Relaxed structures from a DFT study of MeNH2 adsorbed on bare TiN(100)

They can include metastable forms and reference structures, such as a clean host or a free molecule. Learned potentials proposed many of the starting structures, and made any amorphous part.

A slab (CH5N53Ti52), relaxed in r2SCAN+rVV10 with the first 52 atoms held:
111
Lattice="10.77 0 0 0 10.77 0 0 0 23" pbc="T T F"
N 0 0 5
Ti 2.071 0.414 5
N 4.142 0.828 5
Ti 6.213 1.243 5
N 8.285 1.657 5
Ti 10.356 2.071 5
N 1.657 2.485 5
Ti 3.728 2.9 5
N 5.799 3.314 5
Ti 7.87 3.728 5
N 9.941 4.142 5
Ti 1.243 4.557 5
N 3.314 4.971 5
Ti 5.385 5.385 5
N 7.456 5.799 5
Ti 9.527 6.213 5
N 0.828 6.628 5
Ti 2.9 7.042 5
N 4.971 7.456 5
Ti 7.042 7.87 5
N 9.113 8.285 5
Ti 0.414 8.699 5
N 2.485 9.113 5
Ti 4.557 9.527 5
N 6.628 9.941 5
Ti 8.699 10.356 5
Ti 0 0 7.112
N 2.071 0.414 7.112
Ti 4.142 0.828 7.112
N 6.213 1.243 7.112
Ti 8.285 1.657 7.112
N 10.356 2.071 7.112
Ti 1.657 2.485 7.112
N 3.728 2.9 7.112
Ti 5.799 3.314 7.112
N 7.87 3.728 7.112
Ti 9.941 4.142 7.112
N 1.243 4.557 7.112
Ti 3.314 4.971 7.112
N 5.385 5.385 7.112
Ti 7.456 5.799 7.112
N 9.527 6.213 7.112
Ti 0.828 6.628 7.112
N 2.9 7.042 7.112
Ti 4.971 7.456 7.112
N 7.042 7.87 7.112
Ti 9.113 8.285 7.112
N 0.414 8.699 7.112
Ti 2.485 9.113 7.112
N 4.557 9.527 7.112
Ti 6.628 9.941 7.112
N 8.699 10.356 7.112
Ti 2.072 0.414 9.221
N 4.142 0.827 9.238
Ti 6.213 1.244 9.22
N 8.285 1.654 9.239
Ti 10.356 2.068 9.218
N 1.656 2.485 9.238
Ti 3.728 2.899 9.22
N 5.8 3.314 9.237
Ti 7.87 3.731 9.218
N 9.941 4.145 9.241
Ti 1.242 4.555 9.22
N 3.314 4.971 9.238
Ti 5.384 5.385 9.22
N 7.456 5.801 9.239
Ti 9.524 6.231 9.231
N 0.827 6.628 9.239
Ti 2.897 7.042 9.217
N 4.974 7.457 9.241
Ti 7.06 7.873 9.232
N 9.113 8.285 9.238
Ti 0.397 8.696 9.231
N 2.482 9.112 9.239
Ti 4.559 9.528 9.217
N 6.629 9.941 9.239
Ti 8.702 10.338 9.231
N 0 10.769 9.237
Ti 0.004 0.007 11.226
Ti 4.14 0.828 11.228
Ti 8.284 1.659 11.226
Ti 1.657 2.487 11.228
Ti 5.799 3.311 11.228
Ti 9.941 4.137 11.228
Ti 3.316 4.971 11.228
Ti 7.452 5.793 11.226
Ti 0.836 6.622 11.225
Ti 4.965 7.456 11.228
Ti 2.488 9.112 11.226
Ti 6.62 9.946 11.225
Ti 9.118 8.292 11.321
N 2.072 0.415 11.385
N 6.212 1.244 11.384
N 10.356 2.072 11.387
N 3.728 2.899 11.384
N 7.869 3.727 11.384
N 1.244 4.555 11.384
N 5.384 5.383 11.383
N 9.531 6.201 11.385
N 2.901 7.04 11.385
N 7.029 7.868 11.385
N 0.427 8.701 11.38
N 4.556 9.529 11.385
N 8.695 10.368 11.381
N 9.084 8.235 13.604
H 9.448 7.315 13.831
H 8.096 8.219 13.836
H 0.067 9.263 14.094
H 9.367 10.246 14.099
C 9.782 9.275 14.372
H 9.696 9.141 15.454

A slab (CH5N53Ti52), relaxed in r2SCAN+rVV10 with the first 52 atoms held:
111
Lattice="10.77 0 0 0 10.77 0 0 0 23" pbc="T T F"
N 0 0 5
Ti 2.071 0.414 5
N 4.142 0.828 5
Ti 6.213 1.243 5
N 8.285 1.657 5
Ti 10.356 2.071 5
N 1.657 2.485 5
Ti 3.728 2.9 5
N 5.799 3.314 5
Ti 7.87 3.728 5
N 9.941 4.142 5
Ti 1.243 4.557 5
N 3.314 4.971 5
Ti 5.385 5.385 5
N 7.456 5.799 5
Ti 9.527 6.213 5
N 0.828 6.628 5
Ti 2.9 7.042 5
N 4.971 7.456 5
Ti 7.042 7.87 5
N 9.113 8.285 5
Ti 0.414 8.699 5
N 2.485 9.113 5
Ti 4.557 9.527 5
N 6.628 9.941 5
Ti 8.699 10.356 5
Ti 0 0 7.112
N 2.071 0.414 7.112
Ti 4.142 0.828 7.112
N 6.213 1.243 7.112
Ti 8.285 1.657 7.112
N 10.356 2.071 7.112
Ti 1.657 2.485 7.112
N 3.728 2.9 7.112
Ti 5.799 3.314 7.112
N 7.87 3.728 7.112
Ti 9.941 4.142 7.112
N 1.243 4.557 7.112
Ti 3.314 4.971 7.112
N 5.385 5.385 7.112
Ti 7.456 5.799 7.112
N 9.527 6.213 7.112
Ti 0.828 6.628 7.112
N 2.9 7.042 7.112
Ti 4.971 7.456 7.112
N 7.042 7.87 7.112
Ti 9.113 8.285 7.112
N 0.414 8.699 7.112
Ti 2.485 9.113 7.112
N 4.557 9.527 7.112
Ti 6.628 9.941 7.112
N 8.699 10.356 7.112
N 0 0 9.238
Ti 2.054 0.412 9.232
N 4.139 0.827 9.241
Ti 6.216 1.243 9.217
N 8.286 1.657 9.239
Ti 10.359 2.054 9.231
N 1.657 2.484 9.239
Ti 3.729 2.9 9.22
N 5.799 3.313 9.238
Ti 7.871 3.73 9.22
N 9.943 4.139 9.241
Ti 1.243 4.554 9.217
N 3.313 4.971 9.237
Ti 5.385 5.386 9.22
N 7.457 5.8 9.238
Ti 9.527 6.216 9.218
N 0.828 6.631 9.239
Ti 2.9 7.041 9.22
N 4.971 7.457 9.238
Ti 7.042 7.87 9.221
N 9.113 8.286 9.237
Ti 0.411 8.717 9.231
N 2.484 9.113 9.239
Ti 4.555 9.527 9.217
N 6.631 9.943 9.239
Ti 8.716 10.358 9.231
Ti 4.148 0.829 11.228
Ti 8.277 1.663 11.225
Ti 1.661 2.491 11.226
Ti 5.797 3.314 11.228
Ti 9.942 4.147 11.228
Ti 3.314 4.973 11.228
Ti 7.457 5.797 11.229
Ti 0.83 6.625 11.226
Ti 4.973 7.457 11.228
Ti 9.109 8.278 11.226
Ti 2.493 9.108 11.225
Ti 6.625 9.942 11.226
Ti 10.765 10.762 11.321
N 2.084 0.417 11.385
N 6.213 1.244 11.385
N 10.352 2.084 11.386
N 3.729 2.901 11.383
N 7.869 3.73 11.384
N 1.244 4.557 11.384
N 5.385 5.385 11.384
N 9.527 6.213 11.387
N 2.902 7.04 11.384
N 7.041 7.87 11.385
N 0.418 8.687 11.381
N 4.558 9.526 11.384
N 8.687 10.353 11.38
N 0.032 0.043 13.604
H 1.021 0.047 13.835
H 10.449 0.967 13.836
H 10.495 8.804 14.091
H 9.039 9.805 14.097
C 10.094 9.778 14.371
H 10.188 9.906 15.453

A slab (CH5N53Ti52), relaxed in rev-vdW-DF2 with the first 52 atoms held:
111
Lattice="10.7851 0 0 0 10.7851 0 0 0 23.0322" pbc="T T F"
N 0 0 5.007
Ti 2.074 0.415 5.007
N 4.148 0.829 5.007
Ti 6.222 1.245 5.007
N 8.297 1.659 5.007
Ti 10.37 2.074 5.007
N 1.659 2.489 5.007
Ti 3.733 2.904 5.007
N 5.807 3.319 5.007
Ti 7.881 3.733 5.007
N 9.955 4.148 5.007
Ti 1.245 4.563 5.007
N 3.319 4.978 5.007
Ti 5.393 5.393 5.007
N 7.466 5.807 5.007
Ti 9.54 6.222 5.007
N 0.829 6.637 5.007
Ti 2.904 7.052 5.007
N 4.978 7.466 5.007
Ti 7.052 7.881 5.007
N 9.126 8.297 5.007
Ti 0.415 8.711 5.007
N 2.489 9.126 5.007
Ti 4.563 9.54 5.007
N 6.637 9.955 5.007
Ti 8.711 10.37 5.007
Ti 0 0 7.122
N 2.074 0.415 7.122
Ti 4.148 0.829 7.122
N 6.222 1.245 7.122
Ti 8.297 1.659 7.122
N 10.37 2.074 7.122
Ti 1.659 2.489 7.122
N 3.733 2.904 7.122
Ti 5.807 3.319 7.122
N 7.881 3.733 7.122
Ti 9.955 4.148 7.122
N 1.245 4.563 7.122
Ti 3.319 4.978 7.122
N 5.393 5.393 7.122
Ti 7.466 5.807 7.122
N 9.54 6.222 7.122
Ti 0.829 6.637 7.122
N 2.904 7.052 7.122
Ti 4.978 7.466 7.122
N 7.052 7.881 7.122
Ti 9.126 8.297 7.122
N 0.415 8.711 7.122
Ti 2.489 9.126 7.122
N 4.563 9.54 7.122
Ti 6.637 9.955 7.122
N 8.711 10.37 7.122
Ti 2.076 0.415 9.229
Ti 6.222 1.245 9.229
Ti 10.37 2.072 9.226
Ti 3.734 2.904 9.229
Ti 7.881 3.735 9.226
Ti 1.244 4.562 9.229
Ti 5.392 5.392 9.229
Ti 9.538 6.24 9.241
Ti 2.901 7.052 9.227
Ti 7.07 7.885 9.241
N 9.126 8.296 9.249
Ti 0.397 8.708 9.241
Ti 4.566 9.541 9.227
N 6.638 9.956 9.25
Ti 8.714 10.352 9.241
N 4.149 0.829 9.251
N 8.297 1.656 9.252
N 1.659 2.489 9.251
N 5.808 3.318 9.251
N 9.954 4.152 9.254
N 3.318 4.979 9.251
N 7.467 5.808 9.252
N 0.828 6.637 9.252
N 4.981 7.467 9.252
N 2.486 9.125 9.255
N 0 10.784 9.252
Ti 0.006 0.008 11.241
Ti 4.146 0.829 11.243
Ti 8.297 1.662 11.241
Ti 1.659 2.491 11.243
Ti 5.808 3.316 11.243
Ti 9.956 4.143 11.243
Ti 3.321 4.978 11.243
Ti 7.462 5.799 11.241
Ti 0.836 6.632 11.24
Ti 4.976 7.466 11.241
Ti 2.494 9.126 11.243
Ti 6.63 9.96 11.239
Ti 9.118 8.301 11.333
N 2.076 0.417 11.397
N 6.221 1.245 11.398
N 10.372 2.075 11.399
N 3.734 2.904 11.398
N 7.88 3.732 11.398
N 1.246 4.562 11.397
N 5.391 5.391 11.398
N 9.543 6.21 11.399
N 2.904 7.05 11.398
N 7.04 7.878 11.397
N 0.427 8.715 11.399
N 4.562 9.541 11.4
N 8.708 10.382 11.396
N 9.191 8.255 13.626
H 10.123 8.621 13.847
H 9.213 7.255 13.85
H 8.162 10.011 14.147
H 7.175 8.529 14.152
C 8.156 8.946 14.416
H 8.306 8.85 15.504

A slab (CH5N53Ti52), relaxed in vdW-DF2 with the first 52 atoms held:
111
Lattice="11.0371 0 0 0 11.0371 0 0 0 23.5704" pbc="T T F"
N 0 0 5.124
Ti 2.122 0.424 5.124
N 4.245 0.849 5.124
Ti 6.367 1.274 5.124
N 8.491 1.698 5.124
Ti 10.613 2.122 5.124
N 1.698 2.547 5.124
Ti 3.821 2.972 5.124
N 5.943 3.396 5.124
Ti 8.065 3.821 5.124
N 10.188 4.245 5.124
Ti 1.274 4.67 5.124
N 3.396 5.094 5.124
Ti 5.519 5.519 5.124
N 7.641 5.943 5.124
Ti 9.763 6.367 5.124
N 0.849 6.792 5.124
Ti 2.972 7.217 5.124
N 5.094 7.641 5.124
Ti 7.217 8.065 5.124
N 9.339 8.491 5.124
Ti 0.424 8.915 5.124
N 2.547 9.339 5.124
Ti 4.67 9.763 5.124
N 6.792 10.188 5.124
Ti 8.915 10.613 5.124
Ti 0 0 7.288
N 2.122 0.424 7.288
Ti 4.245 0.849 7.288
N 6.367 1.274 7.288
Ti 8.491 1.698 7.288
N 10.613 2.122 7.288
Ti 1.698 2.547 7.288
N 3.821 2.972 7.288
Ti 5.943 3.396 7.288
N 8.065 3.821 7.288
Ti 10.188 4.245 7.288
N 1.274 4.67 7.288
Ti 3.396 5.094 7.288
N 5.519 5.519 7.288
Ti 7.641 5.943 7.288
N 9.763 6.367 7.288
Ti 0.849 6.792 7.288
N 2.972 7.217 7.288
Ti 5.094 7.641 7.288
N 7.217 8.065 7.288
Ti 9.339 8.491 7.288
N 0.424 8.915 7.288
Ti 2.547 9.339 7.288
N 4.67 9.763 7.288
Ti 6.792 10.188 7.288
N 8.915 10.613 7.288
Ti 2.125 0.424 9.447
Ti 6.367 1.275 9.447
Ti 10.613 2.119 9.443
Ti 3.821 2.972 9.447
Ti 8.066 3.823 9.444
Ti 1.273 4.668 9.447
Ti 5.518 5.518 9.446
Ti 2.968 7.217 9.444
Ti 4.673 9.763 9.443
N 4.245 0.848 9.477
N 8.492 1.694 9.48
N 1.697 2.547 9.478
N 5.944 3.396 9.478
N 10.187 4.248 9.482
N 3.396 5.095 9.477
N 7.641 5.944 9.48
Ti 9.76 6.391 9.463
N 0.848 6.792 9.479
N 5.098 7.642 9.48
Ti 7.241 8.069 9.463
N 9.339 8.49 9.476
Ti 0.401 8.911 9.463
N 2.544 9.338 9.483
N 6.793 10.188 9.476
Ti 8.918 10.589 9.463
N 0 11.036 9.48
Ti 0.01 0.012 11.511
Ti 4.24 0.849 11.513
Ti 8.492 1.699 11.511
Ti 1.698 2.552 11.513
Ti 5.944 3.391 11.514
Ti 10.188 4.24 11.514
Ti 3.401 5.095 11.513
Ti 7.635 5.931 11.512
Ti 0.859 6.785 11.51
Ti 5.093 7.641 11.511
Ti 2.552 9.338 11.514
Ti 6.78 10.196 11.507
Ti 9.33 8.496 11.618
N 2.124 0.427 11.652
N 6.366 1.274 11.653
N 10.614 2.124 11.654
N 3.821 2.971 11.652
N 8.064 3.819 11.653
N 1.276 4.668 11.652
N 5.517 5.516 11.653
N 9.767 6.353 11.655
N 2.973 7.215 11.653
N 7.204 8.063 11.655
N 0.439 8.919 11.655
N 4.669 9.765 11.655
N 8.911 10.626 11.655
N 9.432 8.438 13.969
H 9.476 7.444 14.195
H 10.352 8.82 14.19
H 8.364 10.166 14.544
H 7.417 8.67 14.554
C 8.384 9.107 14.8
H 8.567 8.999 15.872

A slab (CH5N53Ti52), relaxed in RPBE with the first 52 atoms held:
111
Lattice="10.896 0 0 0 10.896 0 0 0 23.2691" pbc="T T F"
N 0 0 5.058
Ti 2.095 0.419 5.058
N 4.191 0.838 5.058
Ti 6.286 1.258 5.058
N 8.382 1.676 5.058
Ti 10.477 2.095 5.058
N 1.676 2.514 5.058
Ti 3.772 2.934 5.058
N 5.867 3.353 5.058
Ti 7.962 3.772 5.058
N 10.057 4.191 5.058
Ti 1.258 4.61 5.058
N 3.353 5.029 5.058
Ti 5.448 5.448 5.058
N 7.543 5.867 5.058
Ti 9.639 6.286 5.058
N 0.838 6.706 5.058
Ti 2.934 7.124 5.058
N 5.029 7.543 5.058
Ti 7.124 7.962 5.058
N 9.22 8.382 5.058
Ti 0.419 8.801 5.058
N 2.514 9.22 5.058
Ti 4.61 9.639 5.058
N 6.706 10.057 5.058
Ti 8.801 10.477 5.058
Ti 0 0 7.195
N 2.095 0.419 7.195
Ti 4.191 0.838 7.195
N 6.286 1.258 7.195
Ti 8.382 1.676 7.195
N 10.477 2.095 7.195
Ti 1.676 2.514 7.195
N 3.772 2.934 7.195
Ti 5.867 3.353 7.195
N 7.962 3.772 7.195
Ti 10.057 4.191 7.195
N 1.258 4.61 7.195
Ti 3.353 5.029 7.195
N 5.448 5.448 7.195
Ti 7.543 5.867 7.195
N 9.639 6.286 7.195
Ti 0.838 6.706 7.195
N 2.934 7.124 7.195
Ti 5.029 7.543 7.195
N 7.124 7.962 7.195
Ti 9.22 8.382 7.195
N 0.419 8.801 7.195
Ti 2.514 9.22 7.195
N 4.61 9.639 7.195
Ti 6.706 10.057 7.195
N 8.801 10.477 7.195
Ti 2.097 0.419 9.327
N 4.191 0.837 9.343
Ti 6.286 1.258 9.327
N 8.383 1.673 9.344
Ti 10.477 2.092 9.325
N 1.676 2.514 9.343
Ti 3.772 2.933 9.327
N 5.868 3.353 9.343
Ti 7.962 3.774 9.325
N 10.057 4.194 9.345
Ti 1.257 4.609 9.327
N 3.353 5.03 9.343
Ti 5.448 5.448 9.327
N 7.544 5.869 9.345
Ti 9.636 6.306 9.341
N 0.836 6.706 9.344
Ti 2.931 7.125 9.325
N 5.033 7.544 9.344
Ti 7.144 7.966 9.341
Ti 0.399 8.797 9.341
N 2.511 9.219 9.345
Ti 4.613 9.639 9.325
N 6.707 10.058 9.344
Ti 8.804 10.457 9.341
N 0 10.894 9.345
N 9.22 8.382 9.354
Ti 0.007 0.01 11.347
Ti 4.188 0.838 11.348
Ti 8.382 1.678 11.346
Ti 1.677 2.518 11.348
Ti 5.868 3.349 11.348
Ti 10.058 4.185 11.347
Ti 3.356 5.029 11.348
Ti 7.538 5.858 11.347
Ti 0.847 6.699 11.345
Ti 5.027 7.543 11.345
Ti 2.52 9.219 11.347
Ti 6.695 10.063 11.347
N 2.097 0.421 11.523
N 6.284 1.259 11.523
N 10.479 2.096 11.525
N 3.772 2.933 11.523
N 7.961 3.77 11.524
N 1.26 4.609 11.523
N 5.447 5.446 11.523
N 9.642 6.27 11.524
N 2.934 7.123 11.524
N 7.11 7.959 11.522
Ti 9.21 8.389 11.455
N 0.435 8.805 11.523
N 4.609 9.64 11.525
N 8.797 10.491 11.522
N 9.344 8.305 13.854
H 9.401 7.3 14.036
H 10.28 8.675 14.035
H 7.367 8.513 14.569
H 8.323 10.011 14.567
C 8.361 8.934 14.77
H 8.601 8.781 15.835
